Relaxed crystal structures

Bi2Ta3S6 (P-62m), relaxed in r2SCAN:
{"group": "P-62m", "cell": {"a": 5.752, "c": 8.717}, "sites": [["Bi", "2c", "1/3", "2/3", 0], ["Ta", "3g", 0.3263, 0, 0.5], ["S", "2e", 0, 0, 0.3176], ["S", "4h", "1/3", "2/3", 0.3244]]}

CsRh2S2 (I4/mmm), relaxed in r2SCAN:
{"group": "I4/mmm", "cell": {"a": 4.013, "c": 13.803}, "sites": [["Cs", "2a", 0, 0, 0], ["Rh", "4d", 0, 0.5, 0.25], ["S", "4e", 0, 0, 0.3401]]}

CsRh3S6 (P-31m), relaxed in r2SCAN:
{"group": "P-31m", "cell": {"a": 6.053, "c": 8.327}, "sites": [["Cs", "1b", 0, 0, 0.5], ["Rh", "1a", 0, 0, 0], ["Rh", "2c", "1/3", "2/3", 0], ["S", "6k", 0.3357, 0, 0.1498]]}

CsRh3Bi5 (P6/mmm), relaxed in r2SCAN:
{"group": "P6/mmm", "cell": {"a": 5.785, "c": 9.655}, "sites": [["Cs", "1a", 0, 0, 0], ["Rh", "3g", 0.5, 0, 0.5], ["Bi", "1b", 0, 0, 0.5], ["Bi", "4h", "1/3", "2/3", 0.2711]]}

K2Rh3S6 (P-31m), relaxed in r2SCAN:
{"group": "P-31m", "cell": {"a": 6.196, "c": 7.187}, "sites": [["K", "2d", "1/3", "2/3", 0.5], ["Rh", "1a", 0, 0, 0], ["Rh", "2c", "1/3", "2/3", 0], ["S", "6k", 0.3315, 0, 0.1666]]}

BiNbS2 (R3m), relaxed in PBEsol:
{"group": "R3m", "cell": {"a": 3.351, "c": 52.585}, "sites": [["Bi", "3a", 0, 0, 0.0831], ["Bi", "3a", 0, 0, 0.9176], ["Nb", "3a", 0, 0, 0.3336], ["Nb", "3a", 0, 0, 0.5004], ["S", "3a", 0, 0, 0.0293], ["S", "3a", 0, 0, 0.9713], ["S", "3a", 0, 0, 0.1376], ["S", "3a", 0, 0, 0.8633]]}

Bi2Nb3S6 (P-62m), relaxed in PBEsol:
{"group": "P-62m", "cell": {"a": 5.701, "c": 8.643}, "sites": [["Bi", "2c", "1/3", "2/3", 0], ["Nb", "3g", 0.3263, 0, 0.5], ["S", "2e", 0, 0, 0.3154], ["S", "4h", "1/3", "2/3", 0.3228]]}

BiNbS2 (R3m), relaxed in r2SCAN:
{"group": "R3m", "cell": {"a": 3.402, "c": 104.998}, "sites": [["Bi", "3a", 0, 0, 0.0414], ["Bi", "3a", 0, 0, 0.9582], ["Bi", "3a", 0, 0, 0.1246], ["Bi", "3a", 0, 0, 0.875], ["Nb", "3a", 0, 0, 0.3331], ["Nb", "3a", 0, 0, 0.7495], ["Nb", "3a", 0, 0, 0.5834], ["Nb", "3a", 0, 0, 0.4998], ["S", "3a", 0, 0, 0.0143], ["S", "3a", 0, 0, 0.9853], ["S", "3a", 0, 0, 0.0683], ["S", "3a", 0, 0, 0.9313], ["S", "3a", 0, 0, 0.0974], ["S", "3a", 0, 0, 0.9022], ["S", "3a", 0, 0, 0.1518], ["S", "3a", 0, 0, 0.8478]]}
